Relaxed point defects in RuNb3 (Fm-3m)

Each is one defect in a periodic cell, named by the atoms that it adds and removes. Nearby atoms may have rearranged, and its site needn't be the most stable one. Unless it was free, the lattice is the bulk crystal's, which may come from another functional.

One interstitial H atom (HNb12Ru4), relaxed in r2SCAN with the lattice free:
17
Lattice="0 0.0111 -6.454 6.4644 0.0111 -6.454 0 -6.4446 -6.4429" pbc="T T T"
Nb 4.808 -4.834 -14.47
Ru 3.236 -3.209 -12.888
Nb 1.63 -4.835 -11.287
Nb 4.842 -4.835 -11.287
Nb 4.843 -1.606 -11.3
Nb 3.236 -3.223 -9.669
Ru 3.236 -0.003 -9.677
H 0.003 -4.722 -8.989
Nb 1.625 -1.609 -8.063
Nb 4.846 -1.609 -8.063
Nb 1.664 -4.845 -8.016
Nb 0.003 -3.229 -6.45
Ru 0.003 -0.017 -6.437
Nb 3.236 -0.005 -6.436
Nb 1.628 -1.617 -4.846
Ru 0.003 -3.149 -3.267
Nb 0.003 -0.037 -3.237
